Relaxed structures from a DFT study of gaseous MoO2(NEt2); name: (diethylamido)dioxomolybdenum

They can include metastable forms and fragments. An ion may have rearranged or come apart. Learned potentials proposed many of the starting structures.

The neutral form of MoO2(NEt2) (4 C, 10 H, 1 Mo, 1 N and 2 O atoms, doublet), relaxed in ωB97X-D3(BJ):
18
pbc="F F F"
Mo -2.102 0.601 0.297
O -3.081 -0.513 1.107
O -2.844 1.596 -0.849
C 0.932 0.423 -2.08
C 0.522 1.193 -0.827
N -0.197 0.37 0.161
C 0.646 -0.619 0.833
C -0.07 -1.353 1.955
H 1.645 -0.385 -1.857
H 1.413 1.104 -2.798
H 0.047 -0.017 -2.565
H -0.127 2.034 -1.113
H 1.409 1.629 -0.332
H 1.53 -0.087 1.231
H 1.021 -1.346 0.092
H -0.453 -0.649 2.711
H 0.628 -2.042 2.456
H -0.921 -1.941 1.58

The cation of MoO2(NEt2) (4 C, 10 H, 1 Mo, 1 N and 2 O atoms, charge +1, singlet), relaxed in ωB97X-D3(BJ):
18
pbc="F F F"
Mo -2.051 0.291 0.445
O -2.525 -1.248 0.016
O -2.754 1.401 -0.559
C 0.93 0.554 -2.053
C 0.54 1.265 -0.763
N -0.221 0.376 0.132
C 0.467 -0.799 0.71
C -0.067 -1.052 2.119
H 1.586 -0.309 -1.866
H 1.477 1.256 -2.699
H 0.037 0.212 -2.597
H -0.083 2.146 -0.968
H 1.428 1.602 -0.202
H 1.545 -0.582 0.745
H 0.313 -1.671 0.051
H 0.159 -0.209 2.79
H 0.377 -1.96 2.553
H -1.16 -1.275 2.146

The anion of MoO2(NEt2) (4 C, 10 H, 1 Mo, 1 N and 2 O atoms, charge -1, singlet), relaxed in ωB97X-D3(BJ):
18
pbc="F F F"
Mo -1.525 1.171 0.384
O -2.235 2.126 -0.856
O -2.178 1.271 1.97
C 0.049 0.671 -2.419
C 0.658 -0.166 -1.303
N 0.02 -0.016 -0.005
C 0.694 -0.865 0.964
C 0.122 -0.81 2.374
H -1.012 0.423 -2.57
H 0.09 1.744 -2.181
H 0.597 0.491 -3.36
H 0.628 -1.237 -1.6
H 1.736 0.089 -1.21
H 1.77 -0.589 1.003
H 0.666 -1.917 0.606
H -0.937 -1.111 2.387
H 0.164 0.21 2.784
H 0.694 -1.485 3.034

The neutral form of MoO(NEt2) (4 C, 10 H, 1 Mo, 1 N and 1 O atoms, quartet), relaxed in ωB97X-D3(BJ):
17
pbc="F F F"
Mo -0.348 -1.004 1.687
O -0.357 -2.662 1.94
C -0.398 1.964 1.524
C -0.068 1.474 0.118
N -0.013 0.021 0.055
C 0.299 -0.483 -1.273
C 0.353 -2.002 -1.325
H -1.384 1.593 1.861
H 0.366 1.642 2.255
H -0.438 3.062 1.565
H 0.902 1.9 -0.202
H -0.829 1.852 -0.592
H -0.459 -0.11 -1.99
H 1.27 -0.062 -1.602
H 0.591 -2.342 -2.345
H -0.611 -2.446 -1.033
H 1.123 -2.398 -0.644

The cation of MoO(NEt2) (4 C, 10 H, 1 Mo, 1 N and 1 O atoms, charge +1, triplet), relaxed in ωB97X-D3(BJ):
17
pbc="F F F"
Mo -0.347 -0.722 1.649
O -0.406 -2.293 2.101
C -0.399 1.829 1.564
C -0.065 1.486 0.106
N 0.01 0.029 -0.051
C 0.316 -0.508 -1.372
C 0.357 -2.026 -1.342
H -1.404 1.454 1.872
H 0.398 1.499 2.273
H -0.462 2.913 1.73
H 0.9 1.941 -0.17
H -0.845 1.894 -0.558
H -0.45 -0.145 -2.079
H 1.285 -0.091 -1.698
H 0.589 -2.422 -2.34
H -0.615 -2.446 -1.035
H 1.135 -2.391 -0.651

The anion of MoO(NEt2) (4 C, 10 H, 1 Mo, 1 N and 1 O atoms, charge -1, triplet), relaxed in ωB97X-D3(BJ):
17
pbc="F F F"
Mo 1.096 -0.651 -2.073
O 0.841 -0.027 -3.632
C -0.746 1.912 -1.021
C -0.41 0.982 0.14
N 0.431 -0.111 -0.277
C 0.912 -0.956 0.799
C -0.169 -1.778 1.51
H -1.269 1.362 -1.819
H -1.388 2.744 -0.683
H 0.174 2.324 -1.465
H -1.36 0.616 0.586
H 0.097 1.563 0.943
H 1.658 -1.658 0.376
H 1.467 -0.349 1.549
H -0.704 -2.405 0.778
H 0.279 -2.435 2.277
H -0.909 -1.133 2.013
